Relaxed structures from a DFT study of Cl substituting for Al at the Σ9 (221)[1-10] symmetric tilt grain boundary in CsCl-type RuAl

They can include metastable forms and reference structures, such as a clean host or a free molecule. Learned potentials proposed many of the starting structures, and made any amorphous part.

A periodic cell (Al71ClRu72), relaxed in r2SCAN with the first 21 atoms held:
144
Lattice="6.328 6.328 0 -6.328 6.328 0 0 0 24.4298" pbc="T T T"
Al 0 2.816 0
Ru -2.109 4.213 0
Ru 2.109 4.213 0
Al -4.219 5.723 0
Al 0 5.723 0
Al 4.219 5.723 0
Al -2.109 9.144 0
Al 2.109 9.144 0
Ru 0 10.541 0
Ru -4.219 7.875 1.265
Ru 0 7.875 1.265
Ru 4.219 7.875 1.265
Al -2.109 6.27 1.67
Al 2.109 6.27 1.67
Al 0 12.598 1.67
Al -2.109 6.27 22.76
Al 2.109 6.27 22.76
Al 0 12.598 22.76
Ru -4.219 7.875 23.165
Ru 0 7.875 23.165
Ru 4.219 7.875 23.165
Ru -4.217 4.905 2.181
Ru 0 4.905 2.182
Ru 4.218 4.905 2.181
Al -2.108 3.624 2.642
Al 2.11 3.624 2.64
Al 0.001 9.953 2.639
Ru 0.001 2.118 2.926
Ru -2.108 8.447 2.929
Ru 2.11 8.446 2.929
Al -4.217 7.009 3.671
Al 0 7.008 3.671
Al 4.217 7.009 3.671
Ru -0.001 11.966 4.147
Ru -2.108 5.636 4.154
Ru 2.109 5.635 4.153
Al 0 4.19 4.629
Al -2.109 10.522 4.63
Al 2.11 10.523 4.627
Ru -2.108 2.815 5.073
Ru 2.109 2.816 5.072
Ru 0 9.144 5.07
Al 0.001 1.448 5.529
Al -2.107 7.777 5.536
Al 2.107 7.774 5.536
Ru -4.214 6.333 6.093
Ru 0.001 6.32 6.091
Ru 4.214 6.333 6.093
Al -2.106 4.878 6.643
Al 2.108 4.877 6.642
Al -0.001 11.218 6.618
Ru 0.002 3.51 7.101
Ru -2.115 9.843 7.092
Ru 2.113 9.839 7.084
Al -0.003 8.45 7.534
Al -2.113 2.138 7.558
Al 2.112 2.141 7.554
Ru -0.004 0.712 8.015
Ru -2.113 7.015 8.024
Ru 2.112 7.011 8.032
Al -0.002 5.624 8.516
Al -4.232 5.654 8.511
Al 4.214 5.662 8.523
Ru -0.032 10.547 9.114
Ru -2.122 4.214 9.251
Ru 2.119 4.212 9.255
Al -0.002 2.714 9.547
Al -2.077 9.027 9.527
Al 2.069 9.039 9.5
Ru 0.001 7.694 9.986
Ru -4.209 7.77 10.018
Ru 4.197 7.78 10.038
Al -0.001 0.069 10.454
Al -2.106 6.39 10.525
Al 2.117 6.382 10.542
Ru -4.177 4.797 10.887
Ru 0.004 4.772 10.947
Ru 4.199 4.755 10.922
Ru 0.001 2.077 12.216
Al -2.102 3.51 12.203
Al 2.087 3.513 12.214
Al -0.016 6.921 12.215
Al 4.244 6.893 12.216
Al -4.183 6.95 12.215
Ru -2.066 8.521 12.214
Ru 2.05 8.499 12.215
Cl 0.435 10.208 12.217
Ru -4.175 4.797 13.546
Ru -0.004 4.773 13.483
Ru 4.195 4.753 13.509
Al -2.106 6.394 13.905
Al 2.116 6.383 13.889
Al -0.002 0.07 13.976
Ru 0 7.695 14.445
Ru -4.209 7.771 14.412
Ru 4.197 7.782 14.392
Al -0.001 2.714 14.883
Al -2.077 9.027 14.906
Al 2.068 9.037 14.931
Ru -2.125 4.215 15.175
Ru 2.12 4.214 15.175
Ru -0.032 10.549 15.315
Al -0.002 5.624 15.914
Al -4.233 5.657 15.921
Al 4.213 5.663 15.908
Ru -0.006 0.713 16.416
Ru -2.113 7.015 16.406
Ru 2.11 7.012 16.4
Al -2.115 2.138 16.873
Al 2.112 2.142 16.876
Al -0.004 8.451 16.896
Ru -0.001 3.511 17.329
Ru -2.116 9.844 17.339
Ru 2.112 9.841 17.346
Al -2.108 4.878 17.788
Al 2.107 4.876 17.787
Al -0.002 11.218 17.812
Ru -4.214 6.333 18.338
Ru 0.001 6.32 18.34
Ru 4.213 6.332 18.338
Al 0 1.448 18.901
Al -2.107 7.778 18.894
Al 2.107 7.774 18.894
Ru -2.109 2.814 19.356
Ru 2.109 2.815 19.357
Ru 0.001 9.143 19.36
Al -0.001 4.189 19.801
Al -2.11 10.521 19.801
Al 2.11 10.523 19.803
Ru -2.109 5.635 20.276
Ru 2.108 5.634 20.276
Ru -0.001 11.966 20.283
Al -4.217 7.009 20.759
Al 0 7.007 20.759
Al 4.216 7.009 20.759
Ru -0.002 2.117 21.504
Ru -2.109 8.446 21.501
Ru 2.109 8.446 21.503
Al -2.11 3.625 21.788
Al 2.109 3.624 21.789
Al -0.001 9.953 21.791
Ru -4.218 4.904 22.249
Ru 0 4.904 22.248
Ru 4.217 4.905 22.248

A periodic cell (Al71ClRu72), relaxed in r2SCAN with the first 21 atoms held:
144
Lattice="6.328 6.328 0 -6.328 6.328 0 0 0 24.4298" pbc="T T T"
Al 0 2.816 0
Ru -2.109 4.213 0
Ru 2.109 4.213 0
Al -4.219 5.723 0
Al 0 5.723 0
Al 4.219 5.723 0
Al -2.109 9.144 0
Al 2.109 9.144 0
Ru 0 10.541 0
Ru -4.219 7.875 1.265
Ru 0 7.875 1.265
Ru 4.219 7.875 1.265
Al -2.109 6.27 1.67
Al 2.109 6.27 1.67
Al 0 12.598 1.67
Al -2.109 6.27 22.76
Al 2.109 6.27 22.76
Al 0 12.598 22.76
Ru -4.219 7.875 23.165
Ru 0 7.875 23.165
Ru 4.219 7.875 23.165
Ru -4.218 4.904 2.188
Ru 0.002 4.906 2.185
Ru 4.218 4.907 2.185
Al -2.107 3.625 2.645
Al 2.111 3.622 2.649
Al 0 9.954 2.644
Ru 0 2.118 2.94
Ru -2.105 8.446 2.939
Ru 2.111 8.45 2.946
Al -4.218 7.008 3.684
Al 0.003 7.013 3.679
Al 4.218 7.013 3.679
Ru -2.106 5.638 4.16
Ru 2.11 5.638 4.159
Ru -0.003 11.966 4.16
Al -0.001 4.188 4.635
Al -2.108 10.516 4.635
Al 2.11 10.53 4.658
Ru -2.125 2.827 5.087
Ru 2.109 2.816 5.087
Ru 0.016 9.155 5.086
Al 0.002 1.443 5.554
Al -2.11 7.771 5.554
Al 2.11 7.769 5.576
Ru -4.218 6.317 6.109
Ru 0.01 6.318 6.097
Ru 4.21 6.318 6.097
Al -2.108 4.894 6.644
Al 0 11.221 6.646
Al 2.11 4.907 6.66
Ru 0.017 3.525 7.112
Ru -2.125 9.853 7.111
Ru 2.11 9.812 7.266
Al -2.024 2.109 7.485
Al -0.084 8.437 7.485
Al 2.11 2.126 7.56
Ru -0.019 0.696 8.069
Ru -2.089 7.025 8.068
Ru 2.11 7.066 8.101
Al -4.218 5.743 8.523
Al 0.027 5.667 8.546
Al 4.191 5.667 8.546
Ru 2.109 4.184 9.222
Ru -2.058 4.252 9.203
Ru -0.052 10.58 9.205
Cl 2.109 9.006 9.522
Al -0.014 2.699 9.563
Al -2.096 9.027 9.562
Ru -4.218 7.759 10.036
Ru 0.146 7.854 10.021
Ru 4.072 7.854 10.021
Al 0.007 0.046 10.537
Al -2.115 6.373 10.536
Al 2.11 6.195 10.655
Ru -4.217 4.631 10.857
Ru -0.049 4.77 10.957
Ru 4.272 4.768 10.958
Al 2.109 3.493 12.133
Ru -0.01 2.106 12.195
Al -4.219 6.892 12.195
Al -0.028 6.926 12.196
Al 4.245 6.926 12.197
Ru -2.1 8.435 12.195
Ru 2.109 8.41 12.251
Al -2.095 3.493 12.553
Al -0.015 9.821 12.552
Ru -4.219 4.795 13.423
Ru 0.037 4.789 13.489
Ru 4.181 4.789 13.49
Al -0.001 0.033 13.893
Al -2.109 6.361 13.892
Al 2.109 6.394 13.896
Ru 0.001 7.74 14.399
Ru 4.216 7.74 14.399
Ru -4.219 7.753 14.382
Al -0.013 2.704 14.863
Al -2.097 9.031 14.863
Al 2.109 9.067 14.861
Ru -2.103 4.215 15.218
Ru 2.109 4.202 15.156
Ru -0.008 10.543 15.218
Al -4.219 5.635 15.868
Al -0.002 5.644 15.906
Al 4.22 5.645 15.907
Ru 0.005 0.694 16.381
Ru -2.114 7.022 16.381
Ru 2.109 7.031 16.381
Al -2.107 2.136 16.86
Al 2.109 2.135 16.852
Al -0.003 8.464 16.86
Ru 0.004 3.512 17.316
Ru -2.114 9.839 17.316
Ru 2.109 9.838 17.317
Al -2.109 4.885 17.784
Al 2.109 4.885 17.77
Al -0.001 11.213 17.783
Ru -4.219 6.329 18.314
Ru 0.002 6.332 18.327
Ru 4.217 6.332 18.328
Al 0.001 1.445 18.878
Al -2.111 7.773 18.878
Al 2.109 7.776 18.881
Ru -2.107 2.816 19.343
Ru 2.109 2.816 19.339
Ru -0.003 9.144 19.343
Al 0.001 4.193 19.788
Al -2.111 10.521 19.788
Al 2.109 10.522 19.787
Ru -2.11 5.636 20.27
Ru 2.108 5.636 20.268
Ru -0.001 11.964 20.27
Al -4.219 7.009 20.745
Al -0.001 7.011 20.752
Al 4.218 7.011 20.752
Ru 0.001 2.117 21.493
Ru -2.111 8.445 21.492
Ru 2.109 8.445 21.492
Al -2.109 3.622 21.781
Al 2.109 3.622 21.779
Al -0.001 9.95 21.781
Ru -4.219 4.905 22.242
Ru 0 4.905 22.243
Ru 4.218 4.905 22.243

A periodic cell (Al71ClRu72), relaxed in r2SCAN with the first 21 atoms held:
144
Lattice="6.328 6.328 0 -6.328 6.328 0 0 0 24.4298" pbc="T T T"
Al 0 2.816 0
Ru -2.109 4.213 0
Ru 2.109 4.213 0
Al -4.219 5.723 0
Al 0 5.723 0
Al 4.219 5.723 0
Al -2.109 9.144 0
Al 2.109 9.144 0
Ru 0 10.541 0
Ru -4.219 7.875 1.265
Ru 0 7.875 1.265
Ru 4.219 7.875 1.265
Al -2.109 6.27 1.67
Al 2.109 6.27 1.67
Al 0 12.598 1.67
Al -2.109 6.27 22.76
Al 2.109 6.27 22.76
Al 0 12.598 22.76
Ru -4.219 7.875 23.165
Ru 0 7.875 23.165
Ru 4.219 7.875 23.165
Ru -4.219 4.906 2.188
Ru 0 4.907 2.188
Ru 4.22 4.905 2.188
Al -2.107 3.625 2.647
Al 2.111 3.624 2.648
Al 0 9.95 2.656
Ru 0.002 2.12 2.938
Ru -2.108 8.445 2.941
Ru 2.111 8.448 2.935
Al -4.218 7.009 3.683
Al -0.001 7.013 3.686
Al 4.221 7.012 3.68
Ru -2.108 5.639 4.163
Ru 2.11 5.638 4.157
Ru -0.001 11.966 4.164
Al 0.002 4.2 4.642
Al -2.109 10.522 4.647
Al 2.106 10.525 4.644
Ru -2.108 2.825 5.086
Ru 2.11 2.817 5.084
Ru -0.004 9.145 5.1
Al 2.11 7.784 5.531
Al 0.001 1.447 5.552
Al -2.11 7.77 5.568
Ru -4.215 6.328 6.11
Ru 0.003 6.338 6.12
Ru 4.217 6.335 6.103
Al 2.115 4.879 6.641
Al -2.109 4.893 6.661
Al -0.002 11.213 6.662
Ru 0.002 3.518 7.109
Ru -2.105 9.833 7.123
Ru 2.105 9.84 7.118
Al -2.104 2.148 7.56
Al 2.114 2.123 7.559
Al -0.006 8.461 7.619
Ru 2.107 7.039 8.015
Ru -0.004 0.698 8.051
Ru -2.095 7.022 8.087
Al -4.224 5.647 8.538
Al 4.234 5.644 8.522
Al 0.012 5.663 8.547
Ru 2.107 4.188 9.198
Ru -2.097 4.217 9.253
Ru -0.005 10.515 9.261
Al 2.092 9.038 9.544
Al 0.01 2.724 9.556
Al -2.106 9.036 9.581
Ru -4.233 7.757 10.03
Ru 4.226 7.782 10.028
Ru -0.022 7.732 10.265
Al 2.231 6.338 10.358
Al -0.008 0.041 10.527
Al -2.166 6.376 10.572
Ru -0.032 4.784 10.946
Ru -4.21 4.771 10.954
Ru 4.191 4.794 10.951
Ru -0.019 2.132 12.215
Al -2.112 3.524 12.207
Al 2.091 3.498 12.224
Cl 0.542 6.695 12.216
Al -4.251 6.933 12.215
Al 4.221 6.941 12.215
Ru -2.157 8.49 12.215
Ru 2.075 8.482 12.216
Al -0.038 9.948 12.217
Ru -4.21 4.77 13.478
Ru -0.04 4.782 13.487
Ru 4.189 4.795 13.479
Al -0.009 0.042 13.903
Al -2.167 6.378 13.858
Al 2.231 6.34 14.073
Ru -0.023 7.732 14.167
Ru -4.233 7.758 14.4
Ru 4.226 7.784 14.403
Al -2.106 9.037 14.849
Al 0.011 2.724 14.876
Al 2.091 9.038 14.888
Ru -2.098 4.218 15.174
Ru 2.107 4.19 15.231
Ru -0.006 10.516 15.169
Al -4.224 5.648 15.892
Al 4.234 5.644 15.908
Al 0.012 5.664 15.883
Ru -2.096 7.024 16.343
Ru -0.004 0.698 16.38
Ru 2.106 7.04 16.416
Al -0.007 8.462 16.812
Al -2.105 2.149 16.87
Al 2.113 2.124 16.87
Ru 0.001 3.52 17.321
Ru -2.107 9.834 17.307
Ru 2.103 9.842 17.313
Al -2.11 4.893 17.769
Al 2.114 4.88 17.789
Al -0.004 11.212 17.767
Ru -4.217 6.328 18.32
Ru 0.001 6.338 18.311
Ru 4.217 6.335 18.326
Al -0.001 1.449 18.879
Al -2.111 7.77 18.862
Al 2.109 7.784 18.899
Ru -2.109 2.825 19.344
Ru 2.109 2.816 19.346
Ru -0.005 9.144 19.33
Al 0.001 4.2 19.788
Al -2.11 10.522 19.783
Al 2.105 10.525 19.787
Ru -2.11 5.639 20.267
Ru 2.108 5.638 20.273
Ru -0.002 11.966 20.265
Al -4.22 7.01 20.747
Al -0.003 7.013 20.744
Al 4.219 7.013 20.75
Ru -0.001 2.119 21.493
Ru -2.11 8.445 21.491
Ru 2.108 8.448 21.496
Al -2.109 3.625 21.782
Al 2.109 3.623 21.782
Al -0.001 9.95 21.773
Ru -4.22 4.906 22.242
Ru 0 4.907 22.242
Ru 4.219 4.905 22.242

A periodic cell (Al71ClRu72), relaxed in r2SCAN with the first 21 atoms held:
144
Lattice="6.328 6.328 0 -6.328 6.328 0 0 0 24.4298" pbc="T T T"
Al 0 2.816 0
Ru -2.109 4.213 0
Ru 2.109 4.213 0
Al -4.219 5.723 0
Al 0 5.723 0
Al 4.219 5.723 0
Al -2.109 9.144 0
Al 2.109 9.144 0
Ru 0 10.541 0
Ru -4.219 7.875 1.265
Ru 0 7.875 1.265
Ru 4.219 7.875 1.265
Al -2.109 6.27 1.67
Al 2.109 6.27 1.67
Al 0 12.598 1.67
Al -2.109 6.27 22.76
Al 2.109 6.27 22.76
Al 0 12.598 22.76
Ru -4.219 7.875 23.165
Ru 0 7.875 23.165
Ru 4.219 7.875 23.165
Ru -4.218 4.905 2.184
Ru 0 4.904 2.182
Ru 4.22 4.904 2.182
Al -2.109 3.623 2.641
Al 2.111 3.623 2.64
Al 0.002 9.951 2.641
Ru 0.002 2.117 2.931
Ru -2.107 8.445 2.932
Ru 2.112 8.444 2.931
Al -4.218 7.006 3.675
Al 0 7.008 3.672
Al 4.221 7.008 3.671
Ru 2.11 5.64 4.143
Ru -2.109 5.632 4.157
Ru 0.001 11.96 4.157
Al 0.001 4.19 4.632
Al -2.109 10.518 4.631
Al 2.11 10.51 4.636
Ru -2.11 2.812 5.075
Ru 2.109 2.813 5.069
Ru 0.001 9.14 5.075
Al 0.004 1.444 5.541
Al -2.113 7.772 5.541
Al 2.11 7.763 5.561
Ru -4.218 6.308 6.094
Ru -0.006 6.329 6.091
Ru 4.227 6.329 6.09
Al -2.104 4.87 6.645
Al 2.11 4.915 6.596
Al -0.003 11.197 6.646
Ru 0.013 3.507 7.1
Ru -2.121 9.835 7.1
Ru 2.111 9.831 7.118
Al -2.098 2.138 7.541
Al -4.218 8.424 7.535
Al -0.009 8.466 7.541
Ru 0.002 0.676 8.036
Ru -2.11 7.004 8.035
Ru 2.109 7.041 8.053
Al -4.218 5.641 8.523
Al -0.01 5.661 8.521
Al 4.228 5.661 8.518
Ru 2.109 4.233 9.06
Ru -2.112 4.204 9.269
Ru 0.002 10.531 9.27
Al 0.023 2.694 9.539
Al -2.134 9.021 9.538
Al 2.109 8.992 9.594
Ru -4.218 7.736 10.009
Ru -0.014 7.778 10.001
Ru 4.232 7.775 10.001
Al 0.01 0.07 10.537
Al -2.116 6.397 10.537
Ru -0.122 4.746 10.941
Ru 4.351 4.745 10.94
Ru -4.215 4.766 10.927
Cl 2.114 5.331 11.059
Ru 0.024 2.133 12.226
Al -4.219 6.93 12.209
Al -0.026 6.957 12.197
Al 4.245 6.957 12.198
Ru 2.109 8.447 12.228
Ru -2.134 8.462 12.225
Al -2.123 3.502 12.271
Al 0.015 9.829 12.281
Al 2.108 3.414 12.851
Ru -4.218 4.778 13.468
Ru -0.082 4.805 13.506
Ru 4.299 4.805 13.503
Al 0.013 0.069 13.895
Al -2.123 6.398 13.895
Al 2.11 6.369 13.982
Ru -4.219 7.711 14.432
Ru -0.006 7.761 14.404
Ru 4.225 7.762 14.404
Al 0.026 2.721 14.89
Al -2.135 9.049 14.889
Al 2.109 9.046 14.871
Ru -2.092 4.216 15.185
Ru -0.016 10.545 15.185
Ru 2.109 4.229 15.296
Al -4.218 5.617 15.905
Al 0.008 5.663 15.919
Al 4.211 5.663 15.917
Ru 0.004 0.693 16.394
Ru -2.113 7.022 16.394
Ru 2.11 7.046 16.417
Al -2.101 2.144 16.868
Al 2.109 2.134 16.884
Al -0.009 8.472 16.868
Ru 0 3.516 17.334
Ru -2.11 9.844 17.334
Ru 2.109 9.841 17.324
Al -2.108 4.883 17.784
Al 2.109 4.899 17.822
Al -0.001 11.211 17.785
Ru -4.218 6.328 18.332
Ru -0.004 6.337 18.34
Ru 4.223 6.338 18.34
Al 0.002 1.45 18.889
Al -2.111 7.778 18.889
Al 2.109 7.779 18.902
Ru -2.11 2.82 19.352
Ru 2.109 2.817 19.356
Ru 0.001 9.148 19.352
Al 0 4.196 19.798
Al -2.11 10.524 19.798
Al 2.109 10.523 19.795
Ru -2.11 5.637 20.274
Ru 2.109 5.64 20.286
Ru -0.001 11.965 20.275
Al -4.219 7.008 20.754
Al -0.003 7.013 20.759
Al 4.22 7.013 20.759
Ru 0.001 2.119 21.498
Ru -2.112 8.446 21.498
Ru 2.108 8.448 21.503
Al -2.109 3.624 21.786
Al 2.109 3.624 21.789
Al -0.001 9.952 21.786
Ru -4.219 4.905 22.246
Ru -0.001 4.905 22.247
Ru 4.219 4.905 22.247

A periodic cell (Al71ClRu72), relaxed in r2SCAN with the first 21 atoms held:
144
Lattice="6.328 6.328 0 -6.328 6.328 0 0 0 24.4298" pbc="T T T"
Al 0 2.816 0
Ru -2.109 4.213 0
Ru 2.109 4.213 0
Al -4.219 5.723 0
Al 0 5.723 0
Al 4.219 5.723 0
Al -2.109 9.144 0
Al 2.109 9.144 0
Ru 0 10.541 0
Ru -4.219 7.875 1.265
Ru 0 7.875 1.265
Ru 4.219 7.875 1.265
Al -2.109 6.27 1.67
Al 2.109 6.27 1.67
Al 0 12.598 1.67
Al -2.109 6.27 22.76
Al 2.109 6.27 22.76
Al 0 12.598 22.76
Ru -4.219 7.875 23.165
Ru 0 7.875 23.165
Ru 4.219 7.875 23.165
Ru -4.217 4.904 2.183
Ru 0.001 4.904 2.183
Ru 4.218 4.904 2.183
Al -2.107 3.623 2.645
Al 2.11 3.622 2.645
Al 0.002 9.95 2.647
Ru 0.002 2.116 2.934
Ru -2.107 8.446 2.932
Ru 2.111 8.445 2.933
Al -4.216 7.008 3.679
Al 0.001 7.01 3.672
Al 4.218 7.008 3.681
Ru -2.107 5.636 4.156
Ru 2.108 5.636 4.155
Ru 0 11.966 4.15
Al 0 4.186 4.634
Al -2.108 10.523 4.633
Al 2.109 10.523 4.632
Ru -2.112 2.816 5.081
Ru 2.112 2.816 5.08
Ru 0 9.141 5.083
Al 0 1.441 5.547
Al -2.109 7.772 5.547
Al 2.109 7.772 5.547
Ru -4.212 6.327 6.104
Ru 0 6.324 6.092
Ru 4.213 6.326 6.106
Al -2.107 4.878 6.647
Al 2.108 4.878 6.645
Al 0.001 11.216 6.621
Ru 0 3.505 7.101
Ru -2.103 9.845 7.099
Ru 2.104 9.845 7.099
Al -2.108 2.13 7.556
Al 2.108 2.129 7.556
Al 0 8.449 7.561
Ru 0 0.672 8.04
Ru -2.1 7.013 8.048
Ru 2.101 7.012 8.047
Al -4.213 5.645 8.54
Al 0 5.639 8.521
Al 4.213 5.642 8.543
Ru -2.087 4.215 9.242
Ru 2.083 4.213 9.238
Ru 0.002 10.536 9.261
Al -0.001 2.691 9.528
Al -2.159 9.05 9.487
Al 2.157 9.046 9.487
Ru -4.211 7.759 10.032
Ru 4.21 7.759 10.031
Ru 0.001 7.763 10.066
Al 0 0.096 10.506
Al -2.107 6.38 10.537
Al 2.109 6.375 10.536
Ru 0.001 4.739 10.933
Ru -4.131 4.788 10.96
Ru 4.142 4.79 10.963
Cl -0.004 9.735 11.54
Ru -0.001 2.11 12.214
Al 2.125 3.494 12.23
Al 0 6.807 12.246
Al -4.197 6.935 12.22
Al 4.195 6.936 12.22
Ru -2.018 8.497 12.233
Ru 2.016 8.496 12.232
Al -2.125 3.494 12.252
Ru 0.002 4.73 13.512
Ru -4.179 4.798 13.521
Ru 4.175 4.797 13.524
Al -0.001 0.057 13.92
Al -2.113 6.388 13.909
Al 2.113 6.391 13.911
Ru 0 7.711 14.421
Ru -4.202 7.781 14.397
Ru 4.202 7.78 14.397
Al 0 2.692 14.898
Al -2.071 9.041 14.89
Al 2.071 9.042 14.89
Ru -2.118 4.217 15.178
Ru 2.118 4.217 15.177
Ru -0.001 10.559 15.221
Al -0.001 5.639 15.912
Al -4.224 5.667 15.912
Al 4.224 5.667 15.913
Ru 0 0.704 16.396
Ru -2.111 7.022 16.397
Ru 2.11 7.023 16.398
Al -2.111 2.142 16.87
Al 2.111 2.142 16.87
Al 0 8.463 16.877
Ru -0.001 3.516 17.323
Ru -2.111 9.845 17.325
Ru 2.111 9.845 17.324
Al -2.109 4.882 17.784
Al 2.109 4.881 17.783
Al 0 11.216 17.788
Ru -4.217 6.334 18.334
Ru 0 6.329 18.333
Ru 4.216 6.334 18.335
Al 0 1.451 18.889
Al -2.108 7.78 18.89
Al 2.107 7.781 18.89
Ru 0 9.148 19.349
Ru -2.11 2.817 19.35
Ru 2.109 2.818 19.35
Al -0.001 4.192 19.795
Al -2.11 10.523 19.794
Al 2.109 10.524 19.794
Ru -2.109 5.638 20.273
Ru 2.108 5.638 20.272
Ru -0.001 11.967 20.274
Al -4.219 7.012 20.755
Al -0.001 7.013 20.755
Al 4.218 7.012 20.756
Ru 0 2.119 21.5
Ru -2.11 8.447 21.499
Ru 2.109 8.447 21.5
Al -2.11 3.625 21.785
Al 2.109 3.625 21.785
Al 0 9.953 21.784
Ru -4.219 4.906 22.245
Ru 0 4.906 22.245
Ru 4.218 4.906 22.245

A slab (Al71ClRu72, net moment 8.3 μB), relaxed in r2SCAN with the first 21 atoms held:
144
Lattice="6.328 6.328 0 -6.328 6.328 0 0 0 36.23" pbc="T T F"
Al -2.109 6.254 15.664
Al 2.109 6.254 15.664
Al 0 12.582 15.664
Ru -4.219 7.867 16.067
Ru 0 7.867 16.067
Ru 4.219 7.867 16.067
Ru -2.109 4.2 17.331
Ru 2.109 4.2 17.331
Al -4.219 5.71 17.33
Al 0 5.71 17.33
Al 4.219 5.71 17.33
Ru 0 10.528 17.331
Al 0 2.807 17.37
Al -2.109 9.135 17.37
Al 2.109 9.135 17.37
Ru -4.219 7.859 18.601
Ru 0 7.859 18.601
Ru 4.219 7.859 18.601
Al -2.109 6.256 18.995
Al 2.109 6.256 18.995
Al 0 12.584 18.995
Ru -4.22 4.966 6.488
Ru -0.001 4.966 6.487
Ru 4.22 4.966 6.488
Al 0 0.103 6.807
Al -2.109 6.43 6.807
Al 2.109 6.429 6.807
Ru -4.219 7.698 7.257
Ru 0 7.699 7.258
Ru 4.219 7.698 7.257
Al 0 2.72 7.772
Al -2.11 9.048 7.772
Al 2.11 9.047 7.772
Ru -2.11 4.198 8.024
Ru 2.109 4.198 8.024
Ru 0 10.526 8.022
Al 0 5.649 8.836
Al 4.218 5.65 8.837
Al -4.218 5.65 8.837
Ru 0 0.683 9.278
Ru -2.109 7.011 9.278
Ru 2.109 7.011 9.278
Al -2.109 2.109 9.738
Al 2.109 2.109 9.738
Al 0 8.437 9.738
Ru 0 3.494 10.2
Ru -2.109 9.822 10.2
Ru 2.11 9.822 10.2
Al -2.109 4.873 10.669
Al 2.11 4.873 10.669
Al 0 11.201 10.67
Ru -4.218 6.319 11.228
Ru 0.001 6.319 11.228
Ru 4.22 6.319 11.228
Al 0.001 1.435 11.773
Al -2.109 7.763 11.774
Al 2.11 7.763 11.774
Ru -2.109 2.812 12.231
Ru 2.11 2.812 12.231
Ru 0 9.14 12.232
Al 0 4.18 12.684
Al -2.109 10.508 12.684
Al 2.109 10.508 12.684
Ru -2.11 5.631 13.167
Ru 2.109 5.631 13.167
Ru -0.001 11.959 13.167
Al -4.219 7.009 13.649
Al 0 7.009 13.649
Al 4.219 7.009 13.649
Ru 0.001 2.11 14.399
Ru -2.108 8.438 14.4
Ru 2.111 8.437 14.4
Al -2.108 3.612 14.673
Al 2.11 3.612 14.673
Al 0.001 9.94 14.673
Ru -4.218 4.896 15.14
Ru 0 4.896 15.14
Ru 4.219 4.896 15.14
Ru -4.219 4.889 19.518
Ru 0 4.89 19.518
Ru 4.219 4.889 19.518
Al -2.109 3.607 19.981
Al 2.108 3.607 19.981
Al 0 9.931 19.988
Ru -0.001 2.097 20.279
Ru -2.111 8.424 20.28
Ru 2.11 8.424 20.28
Al -4.219 6.985 21.03
Al -0.001 6.988 21.028
Al 4.217 6.985 21.03
Ru -2.11 5.621 21.489
Ru 2.107 5.621 21.489
Ru -0.001 11.948 21.487
Al -0.001 4.186 21.973
Al -2.109 10.514 21.977
Al 2.107 10.514 21.977
Ru -2.11 2.796 22.42
Ru 2.108 2.796 22.419
Ru -0.001 9.118 22.431
Al -0.001 1.421 22.897
Al -2.111 7.753 22.896
Al 2.109 7.753 22.895
Ru -4.216 6.319 23.477
Ru -0.001 6.324 23.48
Ru 4.213 6.319 23.477
Al -0.001 11.21 23.944
Al -2.111 4.879 23.95
Al 2.109 4.879 23.95
Ru -0.001 3.501 24.441
Ru -2.107 9.828 24.447
Ru 2.105 9.828 24.447
Al -2.11 2.119 24.912
Al 2.108 2.119 24.911
Al 0 8.428 24.968
Ru -0.001 0.676 25.41
Ru -2.104 7.009 25.408
Ru 2.104 7.009 25.408
Al -4.211 5.585 25.972
Al 0 5.602 25.959
Al 4.21 5.584 25.973
Ru -2.099 4.207 26.435
Ru 2.098 4.206 26.435
Ru -0.001 10.546 26.42
Al -0.001 2.78 26.92
Al -2.108 9.11 26.903
Al 2.106 9.11 26.902
Ru -4.212 7.712 27.356
Ru 4.21 7.712 27.355
Ru -0.001 7.687 27.486
Al -2.107 6.327 27.888
Al 2.105 6.326 27.888
Al -0.001 12.652 27.906
Ru -0.001 4.856 28.416
Ru -4.188 4.899 28.488
Ru 4.187 4.9 28.487
Al -0.002 9.916 28.805
Al -2.134 3.441 28.865
Al 2.134 3.441 28.865
Ru -0.001 2.073 29.383
Ru -2.039 8.444 29.363
Ru 2.038 8.445 29.363
Al -4.145 7.106 29.721
Al 4.142 7.106 29.721
Cl 0 8.683 30.845
